Relaxed structures: amorphous SiO2/HfO2 with an oxide layer of 50% La and 50% V

Each slab has the added oxide between SiO2 below and HfO2 above. Learned potentials melted, quenched and relaxed it. DFT then relaxed only its middle, for up to 12 steps.

A slab (Hf24La4O112Si24V4), relaxed in r2SCAN:
168
Lattice="10.5 0 0 0 10.5 0 0 0 30" pbc="T T F"
O 0.84 8.941 5.296
O 9.098 7.178 5.538
O 5.346 7.885 5.615
O 3.725 9.862 5.559
O 6.382 10.398 5.75
O 8.989 4.465 5.801
O 1.665 0.791 5.863
O 8.192 1.866 5.956
O 2.261 3.598 6.027
O 4.191 5.452 5.991
O 6.791 5.821 6.016
Si 2.143 9.735 6
Si 9.937 8.491 6.075
Si 5.168 9.394 6.183
O 8.937 9.77 6.165
Si 8.383 5.905 6.285
Si 5.375 6.476 6.414
Si 7.77 0.373 6.464
Si 1.586 2.216 6.625
Si 9.028 3.075 6.652
O 0.037 2.566 6.831
Si 2.922 4.879 6.819
O 1.899 6.135 7.058
O 2.336 8.826 7.361
O 10.449 7.977 7.53
Si 1.474 7.513 7.838
O 5.347 9.317 7.811
O 8.534 5.994 7.91
O 2.355 1.893 8.011
O 5.153 6.781 8.011
O 7.542 0.557 8.059
O 8.458 3.424 8.15
O 3.437 4.273 8.25
Si 5.214 8.133 8.926
Si 8.52 4.809 9.021
Si 2.932 2.97 9.065
O 1.523 7.217 9.441
Si 8.453 0.833 9.47
O 10.019 1.463 9.638
O 3.945 8.586 9.844
O 4.15 2.349 9.862
O 9.864 4.934 9.866
O 1.611 3.218 10.001
O 7.252 4.864 10.026
O 6.397 7.903 9.993
O 8.586 9.817 10.056
O 7.579 1.765 10.399
Si 0.502 2.247 10.674
Si 1.088 7.308 11.006
O 10.296 8.235 11.207
La 5.61 1.553 11.3
Si 3.656 8.812 11.425
Si 10.066 4.824 11.474
Si 9.027 9.198 11.486
Si 7.148 4.884 11.649
Si 6.389 7.726 11.612
O 1.271 1.212 11.693
O 0.755 5.884 11.727
O 10.294 3.24 11.782
O 2.36 7.947 11.819
O 3.447 10.384 11.803
O 6.229 6.176 12.082
O 7.78 8.329 12.103
O 8.655 5.154 12.218
O 5.035 8.421 12.192
O 6.323 3.665 12.28
Si 2.663 1.138 12.521
O 3.653 2.382 12.623
O 9.344 10.332 12.561
O 5.469 0.46 13.637
La 4.529 4.204 13.829
O 2.274 4.701 13.947
O 2.151 0.829 14.064
La 10.167 0.764 14.321
O 5.94 2.511 15.037
V 5.59 0.704 15.243
Si 2.188 4.466 15.52
O 6.785 9.858 15.498
Si 2.557 1.365 15.625
O 2.922 2.947 15.608
O 7.99 6.961 15.729
O 9.333 9.444 15.777
O 3.957 0.592 15.941
O 8.634 1.406 15.905
O 8.703 4.374 16.022
O 3.521 5.41 16.006
O 2.13 7.824 16.078
O 1.185 1.073 16.397
Hf 7.307 2.985 16.502
O 0.966 4.657 16.489
V 8.122 10.281 16.618
O 6.38 4.789 16.783
V 8.075 5.805 16.801
O 4.653 7.997 16.751
V 3.318 6.965 16.852
O 6.461 1.147 17.041
La 0.359 8.346 17.7
O 9.551 6.16 17.95
O 7.353 9.461 18.133
O 9.524 10.457 18.095
O 2.016 6.537 18.25
O 9.858 2.962 18.363
O 7.106 6.488 18.436
O 1.866 2.958 18.472
O 4.642 3.013 18.502
Hf 0.566 4.607 18.515
O 4.522 6.374 18.498
O 1.776 10.034 18.505
O 7.185 3.056 18.558
O 4.74 10.026 18.615
Hf 0.623 1.272 18.674
Hf 5.678 8.194 18.685
Hf 5.649 1.293 18.925
Hf 5.728 4.739 18.885
O 9.564 8.223 19.796
Hf 8.487 9.934 19.919
Hf 3.158 3.014 20.019
Hf 8.597 2.98 20.022
Hf 8.479 6.514 19.971
Hf 3.111 9.917 20.011
O 9.599 4.785 20.106
Hf 3.081 6.518 20.05
O 9.615 1.2 20.225
O 4.329 8.187 20.189
O 7.058 1.111 20.346
O 4.208 1.264 20.336
O 4.28 4.733 20.338
O 1.729 4.787 20.319
O 1.735 1.26 20.43
O 7.045 4.78 20.445
O 7.034 8.251 20.393
O 1.856 8.197 20.488
O 2.921 2.977 22.102
O 8.17 2.988 22.094
O 2.923 6.483 22.101
O 8.173 6.474 22.093
O 2.919 9.979 22.101
O 8.168 9.976 22.093
O 0.396 2.981 22.288
O 5.644 2.981 22.288
O 0.399 6.482 22.293
O 5.646 6.48 22.286
O 0.393 9.981 22.288
O 5.642 9.981 22.289
Hf 1.513 1.23 22.584
Hf 6.759 1.231 22.576
Hf 1.516 4.73 22.584
Hf 6.767 4.73 22.579
Hf 1.515 8.232 22.586
Hf 6.762 8.231 22.576
Hf 4.181 2.979 23.684
Hf 9.428 2.98 23.677
Hf 4.183 6.479 23.682
Hf 9.428 6.478 23.68
Hf 4.178 9.979 23.685
Hf 9.426 9.979 23.677
O 8.136 1.232 24.042
O 8.137 8.227 24.046
O 0.076 1.23 24.106
O 2.887 1.229 24.056
O 5.329 1.23 24.108
O 0.081 4.728 24.108
O 2.892 4.732 24.054
O 5.334 4.729 24.107
O 8.139 4.732 24.055
O 0.078 8.232 24.109
O 2.889 8.232 24.057
O 5.332 8.229 24.105

A slab (Hf24La4O112Si24V4), relaxed in r2SCAN:
168
Lattice="10.5 0 0 0 10.5 0 0 0 30" pbc="T T F"
O 9.739 0.756 5.285
O 1.187 9.284 5.415
O 9.006 8.667 5.613
O 8.738 3.546 5.712
O 8.251 6.157 5.697
Si 10.173 9.781 5.872
O 3.973 8.956 6.014
O 6.047 0.08 6.13
O 2.245 6.961 6.072
Si 9.345 2.083 6.196
O 5.645 2.652 6.222
O 3.972 4.904 6.221
O 6.487 8.022 6.283
Si 2.411 8.58 6.287
Si 8.047 7.609 6.41
Si 8.325 4.835 6.634
O 3.032 2.526 6.74
Si 5.438 9.182 6.69
Si 6.451 1.424 6.934
O 0.265 2.458 6.862
Si 4.377 3.445 6.853
Si 2.793 5.747 7
O 8.058 1.578 7.056
Si 1.647 2.975 7.494
O 1.712 4.614 7.472
O 6.914 4.845 7.481
O 10.213 9.863 7.493
O 9.506 5.06 7.746
O 2.159 9.079 7.823
O 8.411 7.379 8.019
O 3.34 6.514 8.313
O 5.422 9.258 8.333
O 4.755 3.789 8.414
O 0.404 7.352 8.416
Si 0.667 8.96 8.436
O 5.941 1.275 8.467
Si 9.608 6.411 8.645
O 1.731 2.239 8.924
Si 6.05 4.673 8.862
Si 5.914 10.391 9.373
O 5.495 6.092 9.479
Si 3.891 6.226 9.772
O 0.452 9.536 9.942
O 7.385 9.93 9.959
O 9.292 5.979 10.135
O 3.317 4.788 10.225
O 6.72 4.077 10.277
Si 1.368 2.647 10.428
O 0.556 4.008 10.43
O 4.94 0.04 10.641
O 0.308 1.494 10.906
O 3.312 7.235 10.907
La 9.104 3.506 11.328
Si 0.215 10.419 11.291
Si 7.899 9.4 11.423
O 2.535 2.716 11.549
O 0.711 7.135 11.546
O 8.612 7.959 11.545
Si 9.652 6.721 11.557
Si 3.23 4.17 11.713
O 9.155 10.385 11.831
Si 6.192 4.463 11.906
Si 2.221 6.858 12.095
O 4.718 3.908 12.22
Si 5.241 10.475 12.258
O 6.376 5.957 12.393
O 6.614 9.491 12.415
O 1.3 10.038 12.402
O 2.441 5.309 12.575
O 9.335 5.576 12.604
O 5.743 1.353 12.837
O 7.251 3.602 12.792
O 3.912 9.92 12.986
O 2.44 7.835 13.342
O 9.712 2.592 13.43
Si 2.426 9.461 13.454
La 7.367 1.671 14.312
La 7.703 5.785 14.323
V 10.302 3.189 14.943
O 8.992 7.752 14.917
O 2.025 9.853 14.949
O 9.793 4.738 15.208
O 1.427 2.956 15.345
O 5.916 0.348 15.597
O 7.06 3.722 15.574
O 9.319 2.173 16.034
O 9.947 9.894 16.282
V 9.611 8.26 16.365
O 6.431 6.012 16.528
O 0.807 7.787 16.731
O 4.789 3.581 16.796
O 3.367 0.542 16.937
Hf 1.566 9.939 16.894
V 5.03 10.373 16.931
V 6.267 4.301 16.974
O 5.217 8.674 17.153
La 2.526 3.028 17.424
O 8.492 7.751 17.642
O 0.789 0.994 18.034
Hf 9.408 2.411 18.003
O 7.638 3.641 18.199
O 5.799 0.551 18.267
O 0.299 3.872 18.294
Hf 6.201 7.208 18.303
O 2.614 5.615 18.356
O 2.575 8.939 18.43
O 8.573 0.784 18.726
O 5.502 5.199 18.707
Hf 1.338 7.187 18.669
O 0.007 8.931 19.061
O 7.017 8.851 19.351
O 3.361 2.561 19.555
O 10.294 6.354 19.631
O 7.523 6.366 19.67
Hf 8.84 7.945 19.731
O 4.748 7.438 19.764
Hf 7.033 0.286 19.885
Hf 0.093 0.293 19.994
Hf 3.672 5.668 20.024
O 10.18 2.248 20.095
Hf 6.971 4.348 20.052
O 6.35 2.268 20.235
Hf 0.136 4.267 20.281
Hf 3.456 8.98 20.288
O 2.369 7.291 20.443
O 5.013 10.47 20.842
O 8.765 4.516 20.938
O 1.976 4.707 20.933
O 8.855 9.945 20.868
O 1.881 10.243 20.86
Hf 4.481 2.191 20.965
O 5.116 4.443 21.001
O 0.062 3.404 22.562
O 3.587 3.405 22.564
O 7.075 3.402 22.567
O 0.077 8.655 22.56
O 3.597 8.656 22.557
O 7.087 8.653 22.562
O 0.078 0.682 22.753
O 3.582 0.684 22.751
O 7.081 0.684 22.76
O 0.079 5.93 22.76
O 3.585 5.931 22.761
O 7.081 5.933 22.766
Hf 1.83 4.824 23.044
Hf 1.831 10.073 23.037
Hf 5.333 10.069 23.041
Hf 8.829 10.068 23.043
Hf 5.333 4.818 23.053
Hf 8.827 4.818 23.05
Hf 0.074 2.155 24.145
Hf 3.579 2.154 24.145
Hf 0.083 7.407 24.146
Hf 3.588 7.409 24.145
Hf 7.077 2.155 24.152
Hf 7.085 7.409 24.152
O 1.821 3.454 24.512
O 5.327 3.452 24.53
O 8.82 3.452 24.528
O 1.838 8.707 24.509
O 5.338 8.706 24.52
O 8.834 8.704 24.523
O 1.828 1.014 24.563
O 5.324 1.009 24.568
O 8.83 1.009 24.57
O 1.834 6.267 24.569
O 5.332 6.263 24.577
O 8.836 6.262 24.574

A slab (Hf24La4O112Si24V4), relaxed in r2SCAN:
168
Lattice="10.5 0 0 0 10.5 0 0 0 30" pbc="T T F"
O 8.508 2.124 5.447
O 0.157 7.94 5.415
O 2.84 7.321 5.497
O 8 7.351 5.458
O 0.565 1.267 5.602
O 2.162 9.77 5.612
O 5.884 2.443 5.687
O 5.411 6.386 5.662
O 3.276 1.653 5.818
O 7.429 4.682 5.816
O 9.048 9.944 5.813
Si 1.643 8.293 5.995
Si 9.534 1 6.08
Si 7.337 3.072 6.121
Si 6.974 6.236 6.134
Si 9.2 8.319 6.064
Si 1.981 0.748 6.227
Si 3.934 6.487 6.357
Si 4.66 1.943 6.637
O 3.195 5.057 6.582
O 4.979 0.571 7.452
O 1.437 8.235 7.591
O 9.583 1.3 7.684
O 7.467 2.858 7.729
O 4.41 3.12 7.726
O 7.012 6.582 7.735
O 9.196 7.953 7.667
O 4.149 7.168 7.798
O 1.915 0.639 7.872
Si 3.121 4.091 7.87
O 1.792 3.168 8.002
O 7.395 0.229 8.299
Si 8.22 1.629 8.487
Si 5.835 0.018 8.705
Si 8.152 7.243 8.695
Si 1.863 1.843 8.964
O 5.471 8.991 9.009
O 3.58 4.875 9.156
Si 4.219 8.023 9.168
Si 1.49 8.135 9.199
O 8.804 5.886 9.399
O 2.892 8.915 9.496
O 1.702 6.575 9.641
O 7.798 8.303 9.818
O 0.632 1.602 10.006
O 8.366 2.046 10.001
O 5.579 0.878 10.066
O 3.036 2.338 10.055
O 0.286 8.54 10.216
Si 3.011 5.861 10.255
O 4.213 6.962 10.426
O 10.456 4.029 10.559
Si 9.3 5.158 10.749
Si 0.401 2.614 11.267
Si 7.462 8.337 11.42
Si 8.2 2.564 11.501
Si 3.128 3.248 11.468
O 8.075 4.226 11.494
O 2.73 4.903 11.493
Si 5.935 0.618 11.624
O 9.938 6.311 11.667
Si 10.289 7.905 11.658
O 6.768 6.955 11.761
O 6.636 9.68 11.756
O 8.92 8.63 12.117
O 6.962 1.8 12.177
O 9.626 2.189 12.214
O 1.721 2.721 12.192
O 4.552 3.315 12.158
O 4.611 0.54 12.543
O 0.917 8.104 12.792
La 5.843 5.273 12.908
O 4.799 7.15 13.972
O 7.644 6.308 14.227
V 4.299 0.689 14.276
Si 0.81 8.212 14.418
O 3.051 1.724 14.576
O 0.544 9.713 14.855
O 10.13 7.23 15.032
O 2.149 7.561 15.042
O 4.046 9.719 15.009
O 5.823 1.097 15.101
O 3.543 5.168 15.129
O 7.903 9.05 15.084
V 3.716 6.818 15.186
V 8.38 7.382 15.233
O 6.152 3.776 15.379
La 9.636 0.563 15.844
La 2.426 3.367 16.185
V 6.071 2.485 16.34
La 5.923 9.204 16.429
O 0.738 1.895 16.724
O 7.697 1.852 16.711
O 4.423 7.274 16.705
O 7.71 7.072 16.768
O 4.382 2.217 16.863
O 9.498 0.323 18.275
O 5.965 0.34 18.353
O 2.477 5.613 18.413
O 6.139 2.919 18.467
O 9.599 5.627 18.54
O 2.584 0.437 18.56
O 2.506 2.93 18.551
O 6.032 5.704 18.586
O 2.481 8.118 18.63
O 9.615 8.107 18.572
O 6.033 8.21 18.56
O 9.519 2.823 18.698
Hf 0.779 1.597 18.799
Hf 7.83 1.635 18.848
Hf 4.249 6.828 18.825
Hf 7.838 6.786 18.843
Hf 4.254 1.573 18.89
Hf 0.789 6.84 18.962
Hf 9.527 9.47 20.023
Hf 2.519 4.276 20.083
Hf 6.047 4.279 20.055
Hf 9.555 4.254 20.093
Hf 2.534 9.507 20.066
Hf 6.035 9.506 20.096
O 0.726 0.098 20.217
O 7.792 0.121 20.215
O 4.325 0.113 20.341
O 7.809 5.348 20.32
O 4.242 5.368 20.286
O 0.816 5.406 20.391
O 4.312 2.85 20.479
O 7.723 2.84 20.529
O 0.833 2.851 20.507
O 4.307 8.082 20.494
O 7.789 8.083 20.489
O 0.775 8.098 20.561
O 2.541 3.99 22.198
O 6.038 3.996 22.196
O 9.539 3.99 22.193
O 2.542 9.238 22.197
O 6.039 9.245 22.194
O 9.536 9.241 22.194
O 2.538 1.461 22.39
O 6.038 1.468 22.388
O 9.54 1.464 22.39
O 2.538 6.711 22.391
O 6.039 6.718 22.394
O 9.539 6.713 22.385
Hf 0.79 2.578 22.679
Hf 4.288 2.581 22.679
Hf 7.789 2.582 22.677
Hf 0.789 7.827 22.676
Hf 4.287 7.83 22.681
Hf 7.789 7.832 22.677
Hf 2.538 5.241 23.783
Hf 6.038 5.245 23.782
Hf 9.538 5.244 23.777
Hf 2.538 10.491 23.781
Hf 6.038 10.495 23.778
Hf 9.537 10.493 23.779
O 0.787 9.197 24.148
O 0.788 1.139 24.209
O 4.288 1.141 24.205
O 7.787 1.142 24.203
O 0.788 3.948 24.151
O 4.29 3.949 24.154
O 7.789 3.95 24.151
O 0.786 6.39 24.205
O 4.286 6.391 24.209
O 7.792 6.392 24.204
O 4.29 9.199 24.154
O 7.789 9.2 24.152

A slab (Hf24La4O112Si24V4), relaxed in r2SCAN:
168
Lattice="10.5 0 0 0 10.5 0 0 0 30" pbc="T T F"
O 2.934 7.616 5.186
O 2.021 5.082 5.34
O 2.283 10.496 5.555
O 10.009 3.853 5.705
O 4.697 5.555 5.745
Si 3.159 6.142 5.87
O 1.854 2.555 5.96
O 7.084 4.106 5.961
Si 1.091 3.98 6.138
Si 2.674 8.983 6.068
O 6.705 0.15 6.319
Si 2.622 1.268 6.538
O 4.266 1.364 6.526
O 9.384 10.019 6.515
Si 8.585 3.684 6.552
Si 6.032 5.204 6.635
O 4.204 9.258 6.646
Si 5.177 0.056 6.925
O 8.49 2.088 6.896
O 6.965 6.523 6.888
O 1.292 8.655 6.9
Si 8.154 0.487 7.046
O 9.471 7.399 7.118
Si 10.236 8.835 7.311
O 2.877 6.383 7.458
O 1.141 4.42 7.705
O 8.774 4.814 7.732
Si 8.352 6.4 7.751
O 2.164 1.002 8.098
O 5.543 4.683 8.108
Si 2.068 5.465 8.521
O 5.476 10.496 8.488
O 8.065 0.122 8.624
O 10.206 9.215 8.892
O 3.111 4.381 9.149
O 8.355 6.814 9.337
Si 6.725 10.141 9.427
Si 4.694 4.529 9.463
O 1.484 6.589 9.475
Si 2.121 1.119 9.754
O 6.651 8.579 9.856
O 5.284 3.191 10.167
O 3.611 1.206 10.405
O 1.316 2.431 10.393
Si 0.153 9.369 10.412
O 1.524 10.239 10.362
O 4.654 5.719 10.552
Si 7.521 7.412 10.596
O 6.582 0.542 10.728
Si 1.276 6.639 11.075
Si 4.397 2.352 11.219
O 0.246 7.911 11.167
O 9.532 10.256 11.177
O 1.04 5.029 11.341
O 6.951 6.08 11.296
Si 1.629 3.521 11.594
O 3.276 3.388 11.838
Si 5.51 5.804 11.948
O 2.48 7.116 12.009
O 8.03 8.127 11.977
Si 6.591 0.79 12.3
O 5.301 1.781 12.479
Si 9.359 0.379 12.663
O 8.057 1.384 12.677
O 4.93 7.094 12.79
O 5.473 4.57 12.94
O 0.25 0.989 13.068
O 1.145 3.222 13.094
O 6.405 9.89 13.136
Si 3.389 7.076 13.343
Si 7.65 8.833 13.38
O 8.976 9.711 13.737
O 3.019 1.423 13.898
V 1.398 1.772 14.203
O 3.034 5.756 14.227
La 4.074 3.726 14.443
O 3.127 8.286 14.369
O 7.468 7.921 14.721
O 10.199 6.944 14.84
O 1.137 0.32 15.333
O 1.585 2.897 15.511
La 3.509 10.135 15.524
V 8.993 7.566 15.743
O 6.113 3.667 15.788
O 5.901 0.088 15.995
La 1.756 6.669 16.248
O 8.363 6.364 16.718
O 9.794 8.678 16.864
O 0.523 5.004 16.955
O 3.827 5.398 17.045
La 5.967 6.455 17.043
O 9.764 1.579 17.143
O 4.907 8.548 17.23
O 2.179 9.06 17.188
Hf 0.545 10.386 17.187
Hf 0.636 3.109 17.3
V 6.035 3.121 17.368
V 5.875 10.039 17.542
O 4.383 2.746 17.576
O 1.818 1.382 17.76
O 6.952 1.722 17.792
O 7.423 9.477 18.053
O 4.367 0.261 18.197
O 6.813 4.435 18.244
O 2.131 6.886 18.798
O 1.901 3.564 18.911
Hf 8.612 1.539 19.026
O 9.615 3.446 18.968
Hf 3.434 5.127 19.033
Hf 3.406 8.71 19.021
O 9.813 10.383 19.04
Hf 3.345 1.744 19.234
O 4.712 6.69 19.209
O 9.834 6.741 19.167
O 7.319 6.921 19.205
Hf 8.515 5.197 19.368
Hf 8.771 8.498 19.367
O 2.216 10.224 19.616
O 4.511 3.684 19.976
O 5.211 9.186 20.014
O 7.358 0.898 20.378
Hf 0.985 6.859 20.521
Hf 0.681 3.501 20.623
O 0.03 8.62 20.599
Hf 5.925 7.385 20.709
Hf 0.581 0.046 20.786
O 2.221 5.129 20.813
O 4.424 1.288 20.934
O 1.926 1.839 20.864
O 9.86 1.79 20.931
O 2.846 8.085 20.935
O 7.501 4.515 20.951
O 10.015 5.142 21.033
O 7.685 8.845 20.988
Hf 5.895 0.03 21.628
Hf 5.701 3.725 21.735
O 4.897 5.74 21.821
O 7.289 6.828 22.228
O 5.262 8.394 22.433
O 1.734 10.203 22.432
O 6.647 2.13 22.469
O 1.37 3.558 22.557
O 1.588 6.818 22.572
O 9.745 10.178 22.555
Hf 2.946 1.566 22.694
Hf 8.552 1.423 22.846
O 3.994 3.385 22.846
Hf 8.585 5.246 22.811
O 9.631 7.036 22.809
Hf 2.889 5.179 22.871
Hf 3.177 8.603 22.88
O 4.173 0.027 23.118
O 9.24 3.342 23.051
Hf 8.248 8.546 23.217
O 7.245 10.339 23.215
O 6.676 4.759 23.591
Hf 5.802 6.623 23.67
O 3.807 6.769 23.932
Hf 0.553 10.276 24.145
Hf 0.377 3.391 24.251
Hf 0.491 6.929 24.27
O 1.765 1.608 24.357
O 9.761 1.426 24.539
O 1.846 8.654 24.51
O 1.758 5.033 24.58
O 9.781 5.217 24.592
O 7.078 7.749 24.622
O 9.819 8.686 24.695

A slab (Hf24La4O112Si24V4), relaxed in r2SCAN:
168
Lattice="10.5 0 0 0 10.5 0 0 0 30" pbc="T T F"
O 0.076 7.246 5.238
O 2.615 6.814 5.414
O 3.907 4.44 5.819
O 7.717 6.801 5.768
O 5.443 2.107 5.905
O 1.752 9.341 5.88
O 6.523 4.466 5.956
Si 1.427 7.761 5.99
O 3.986 0.092 6.064
O 5.176 6.732 6.056
Si 3.738 6.014 6.247
Si 9.23 7.217 6.167
O 6.92 10.473 6.25
Si 5.208 3.607 6.382
O 9.103 8.836 6.353
Si 6.545 5.991 6.523
Si 5.449 0.635 6.584
Si 2.524 10.424 6.812
O 1.488 1.186 7.038
Si 8.323 10.082 7.021
O 9.348 0.839 7.223
O 9.539 5.99 7.212
O 10.342 3.313 7.252
O 1.266 7.563 7.606
Si 0.108 1.765 7.732
O 3.376 6.123 7.832
O 5.057 3.62 7.998
Si 10.142 4.735 8.032
O 5.37 0.556 8.204
O 6.45 5.825 8.174
O 2.964 9.984 8.331
O 7.96 9.428 8.447
O 1.083 5.178 8.643
Si 2.001 6.512 8.603
Si 5.653 4.68 9.061
Si 4.172 0.146 9.209
O 0.305 1.528 9.315
O 9.306 4.417 9.367
Si 6.845 9.171 9.705
O 6.756 3.735 9.807
O 5.213 9.459 9.842
O 1.892 7.288 10.027
O 7.103 7.617 10.081
O 3.732 1.262 10.251
O 4.684 5.186 10.252
O 9.728 7.841 10.612
O 1.034 9.744 10.696
Si 0.481 0.787 10.756
Si 0.798 8.146 10.919
Si 9.36 4.655 10.951
O 7.588 9.779 11.02
Si 8.248 7.453 11.235
Si 7.078 3.186 11.272
O 8.307 5.809 11.347
O 6.89 1.611 11.377
O 9.557 0.839 11.467
O 1.543 1.678 11.589
O 0.327 4.954 11.564
Si 3.145 1.85 11.665
O 8.629 3.417 11.701
O 3.538 3.419 11.804
Si 4.605 4.638 11.799
Si 8.029 0.553 11.871
O 6.085 4.019 12.27
O 1.035 7.603 12.448
O 7.834 7.767 12.749
O 4.457 5.835 12.838
O 3.767 1.021 12.894
V 0.625 5.954 13.021
O 7.969 0.49 13.469
O 1.905 5.367 13.892
La 7.251 5.918 13.857
O 9.761 5.896 13.929
V 3.559 0.403 14.572
Si 8.653 1.263 14.727
O 10.238 1.334 14.726
Hf 3.74 6.068 14.756
O 2.171 10.06 14.806
O 7.963 2.691 15.025
O 4.884 10.057 15.151
O 5.52 6.857 15.29
O 4.153 4.406 15.596
O 3.305 1.687 15.718
O 10.034 8.708 15.772
O 2.711 7.297 15.868
O 8.233 0.287 16.037
O 7.303 5.263 16.253
La 1.028 1.132 16.511
Si 8.811 9.348 16.585
O 0.494 5.725 16.71
Hf 1.105 7.877 16.734
O 7.454 8.476 16.673
O 5.927 2.437 16.893
Hf 7.649 3.474 16.858
Hf 4.064 3.164 17.094
O 1.915 3.345 17.239
O 9.728 3.255 17.191
Hf 6.309 6.97 17.191
La 5.745 0.031 17.286
V 0.531 4.315 17.577
O 1.745 9.626 17.641
O 9.412 9.622 18.078
O 5.126 8.209 18.247
O 4.021 1.356 18.437
O 4.244 4.647 18.471
O 0.704 7.405 18.592
O 7.431 6.305 18.709
O 7.493 0.653 18.901
O 7.431 3.564 18.953
O 0.578 1.273 19.256
O 0.539 4.557 19.318
Hf 1.216 9.721 19.568
V 8.605 9.706 19.756
O 7.36 8.74 20.055
Hf 7.643 5.164 20.192
Hf 3.988 1.485 20.411
Hf 7.389 1.968 20.386
Hf 4.029 4.548 20.387
Hf 0.697 6.743 20.409
O 2.332 8.273 20.384
O 10.068 8.802 20.389
Hf 0.494 2.722 20.534
O 2.618 3.058 20.542
La 4.678 8.298 20.537
O 5.435 2.985 20.599
O 9.053 3.169 20.774
O 2.416 0.309 20.918
O 5.597 0.315 20.924
O 5.707 5.725 20.904
O 9.362 5.902 20.935
O 8.9 0.513 20.959
O 2.388 5.692 20.959
O 0.521 1.796 22.604
O 4.012 1.795 22.604
O 7.518 1.791 22.602
O 0.524 7.043 22.585
O 4.008 7.043 22.587
O 7.518 7.037 22.583
O 0.52 4.513 22.797
O 4.019 4.514 22.797
O 7.519 4.509 22.788
O 0.522 9.767 22.787
O 4.018 9.768 22.787
O 7.52 9.764 22.781
Hf 2.27 0.387 23.085
Hf 5.77 0.381 23.079
Hf 9.271 0.381 23.08
Hf 2.269 5.631 23.076
Hf 5.77 5.625 23.071
Hf 9.27 5.624 23.071
Hf 0.519 3.044 24.192
Hf 4.019 3.044 24.191
Hf 7.519 3.042 24.188
Hf 0.521 8.291 24.172
Hf 4.018 8.292 24.172
Hf 7.52 8.29 24.167
O 5.768 6.997 24.538
O 9.271 6.994 24.539
O 2.268 1.748 24.567
O 5.77 1.746 24.557
O 9.269 1.744 24.559
O 2.269 4.193 24.61
O 5.773 4.19 24.61
O 9.266 4.189 24.609
O 2.268 6.998 24.55
O 2.27 9.441 24.604
O 5.772 9.437 24.599
O 9.268 9.434 24.597
